Relaxed crystal structures

Si (I-43m), relaxed in r2SCAN:
{"group": "I-43m", "cell": {"a": 10.061}, "sites": [["Si", "2a", 0, 0, 0], ["Si", "8c", 0.3643, 0.3643, 0.3643], ["Si", "12d", 0.25, 0.5, 0], ["Si", "24g", 0.4153, 0.4153, 0.1433]]}

Si (P-31m), relaxed in r2SCAN:
{"group": "P-31m", "cell": {"a": 6.606, "c": 28.167}, "sites": [["Si", "2e", 0, 0, 0.0416], ["Si", "4h", "1/3", "2/3", 0.042], ["Si", "6k", 0.3319, 0, 0.0702], ["Si", "6k", 0.3298, 0, 0.1538], ["Si", "6k", 0.6603, 0, 0.1823], ["Si", "6k", 0.6555, 0, 0.266], ["Si", "2e", 0, 0, 0.2822], ["Si", "4h", "1/3", "2/3", 0.2995], ["Si", "2e", 0, 0, 0.3618], ["Si", "4h", "1/3", "2/3", 0.3862], ["Si", "6k", 0.2976, 0, 0.4068], ["Si", "2e", 0, 0, 0.4582]]}

Si (P-3m1), relaxed in r2SCAN:
{"group": "P-3m1", "cell": {"a": 7.648, "c": 28.051}, "sites": [["Si", "2c", 0, 0, 0.0422], ["Si", "6i", 0.4996, 0.5004, 0.0419], ["Si", "6i", 0.1667, 0.8333, 0.0709], ["Si", "2d", "1/3", "2/3", 0.9314], ["Si", "6i", 0.1668, 0.8332, 0.1554], ["Si", "2d", "1/3", "2/3", 0.8486], ["Si", "6i", 0.83, 0.17, 0.1822], ["Si", "2d", "1/3", "2/3", 0.1843], ["Si", "6i", 0.8278, 0.1722, 0.2661], ["Si", "2d", "1/3", "2/3", 0.269], ["Si", "2c", 0, 0, 0.2818], ["Si", "6i", 0.4991, 0.5009, 0.2988], ["Si", "2c", 0, 0, 0.3619], ["Si", "6i", 0.4998, 0.5002, 0.385], ["Si", "6i", 0.1508, 0.8492, 0.4067], ["Si", "2d", "1/3", "2/3", 0.5918], ["Si", "2c", 0, 0, 0.4581]]}

Si (P-3m1), relaxed in r2SCAN:
{"group": "P-3m1", "cell": {"a": 7.646, "c": 29.311}, "sites": [["Si", "2d", "1/3", "2/3", 0.0154], ["Si", "6i", 0.8323, 0.1677, 0.013], ["Si", "2d", "1/3", "2/3", 0.0959], ["Si", "6i", 0.832, 0.168, 0.0933], ["Si", "6i", 0.501, 0.499, 0.1221], ["Si", "2c", 0, 0, 0.1181], ["Si", "6i", 0.5014, 0.4986, 0.2028], ["Si", "2c", 0, 0, 0.1976], ["Si", "6i", 0.1633, 0.8367, 0.2273], ["Si", "2d", "1/3", "2/3", 0.7675], ["Si", "6i", 0.161, 0.839, 0.3074], ["Si", "2d", "1/3", "2/3", 0.6856], ["Si", "2d", "1/3", "2/3", 0.3223], ["Si", "6i", 0.8359, 0.1641, 0.3401], ["Si", "2d", "1/3", "2/3", 0.3991], ["Si", "6i", 0.8386, 0.1614, 0.4223], ["Si", "6i", 0.488, 0.512, 0.44], ["Si", "2c", 0, 0, 0.4572], ["Si", "2d", "1/3", "2/3", 0.4874]]}

Si (C2/m), relaxed in r2SCAN:
{"group": "C2/m", "cell": {"a": 13.242, "b": 7.649, "c": 29.352, "beta": 91.31}, "sites": [["Si", "4i", 0.0064, 0, 0.118], ["Si", "4i", 0.0109, 0, 0.1974], ["Si", "4i", 0.0139, 0, 0.457], ["Si", "4i", 0.1463, 0, 0.5786], ["Si", "4i", 0.1492, 0, 0.6604], ["Si", "4i", 0.1628, 0, 0.9069], ["Si", "4i", 0.1668, 0, 0.9871], ["Si", "4i", 0.1764, 0, 0.2267], ["Si", "4i", 0.1801, 0, 0.3065], ["Si", "4i", 0.319, 0, 0.686], ["Si", "4i", 0.3223, 0, 0.7678], ["Si", "4i", 0.334, 0, 0.0153], ["Si", "4i", 0.3381, 0, 0.0957], ["Si", "4i", 0.3534, 0, 0.3224], ["Si", "4i", 0.3567, 0, 0.399], ["Si", "4i", 0.3728, 0, 0.4862], ["Si", "4i", 0.4772, 0, 0.5608], ["Si", "4i", 0.489, 0, 0.7973], ["Si", "4i", 0.493, 0, 0.878], ["Si", "8j", 0.064, 0.2392, 0.6927], ["Si", "8j", 0.0699, 0.2439, 0.7728], ["Si", "8j", 0.0845, 0.2518, 0.013], ["Si", "8j", 0.0888, 0.2523, 0.0933], ["Si", "8j", 0.1008, 0.242, 0.3395], ["Si", "8j", 0.1039, 0.2323, 0.4215], ["Si", "8j", 0.22, 0.275, 0.5588], ["Si", "8j", 0.24, 0.2469, 0.7976], ["Si", "8j", 0.2441, 0.248, 0.8782]]}

Si (C2/m), relaxed in r2SCAN:
{"group": "C2/m", "cell": {"a": 6.622, "b": 11.439, "c": 27.047, "beta": 96.26}, "sites": [["Si", "4i", 0.0192, 0, 0.0436], ["Si", "4i", 0.1219, 0, 0.5691], ["Si", "4i", 0.1295, 0, 0.2981], ["Si", "4i", 0.1673, 0, 0.3823], ["Si", "4i", 0.2233, 0, 0.4796], ["Si", "4i", 0.2595, 0, 0.8387], ["Si", "4i", 0.2996, 0, 0.9264], ["Si", "4i", 0.4229, 0, 0.1913], ["Si", "4i", 0.4654, 0, 0.2793], ["Si", "8j", 0.0195, 0.3333, 0.0439], ["Si", "8j", 0.048, 0.1717, 0.7218], ["Si", "8j", 0.0837, 0.1692, 0.8094], ["Si", "8j", 0.1398, 0.3329, 0.3125], ["Si", "8j", 0.1546, 0.3483, 0.574], ["Si", "8j", 0.1802, 0.333, 0.4024], ["Si", "8j", 0.1992, 0.166, 0.0735], ["Si", "8j", 0.2372, 0.1652, 0.1611]]}

Si (P2/m), relaxed in r2SCAN:
{"group": "P2/m", "cell": {"a": 6.629, "b": 7.653, "c": 31.271, "beta": 94.04}, "sites": [["Si", "2m", 0.8391, 0, 0.0133], ["Si", "2n", 0.838, 0.5, 0.013], ["Si", "4o", 0.3366, 0.2493, 0.0123], ["Si", "2m", 0.8651, 0, 0.0888], ["Si", "2n", 0.8629, 0.5, 0.0886], ["Si", "4o", 0.3614, 0.2489, 0.0879], ["Si", "2m", 0.5395, 0, 0.1133], ["Si", "2n", 0.5348, 0.5, 0.1125], ["Si", "4o", 0.0385, 0.2508, 0.1145], ["Si", "2m", 0.5669, 0, 0.1887], ["Si", "2n", 0.5571, 0.5, 0.1876], ["Si", "4o", 0.0635, 0.2514, 0.1904], ["Si", "2m", 0.2441, 0, 0.2138], ["Si", "2n", 0.2394, 0.5, 0.2168], ["Si", "4o", 0.7341, 0.2552, 0.2141], ["Si", "2m", 0.2724, 0, 0.2888], ["Si", "2n", 0.2657, 0.5, 0.2935], ["Si", "4o", 0.757, 0.2583, 0.2897], ["Si", "2m", 0.9339, 0, 0.3035], ["Si", "2n", 0.9406, 0.5, 0.3193], ["Si", "4o", 0.4385, 0.2477, 0.3192], ["Si", "2m", 0.9594, 0, 0.3754], ["Si", "2n", 0.9612, 0.5, 0.3969], ["Si", "4o", 0.4649, 0.2405, 0.3968], ["Si", "2m", 0.677, 0, 0.416], ["Si", "2n", 0.6281, 0.5, 0.4175], ["Si", "4o", 0.1221, 0.2237, 0.416], ["Si", "2m", 0.9888, 0, 0.4623]]}
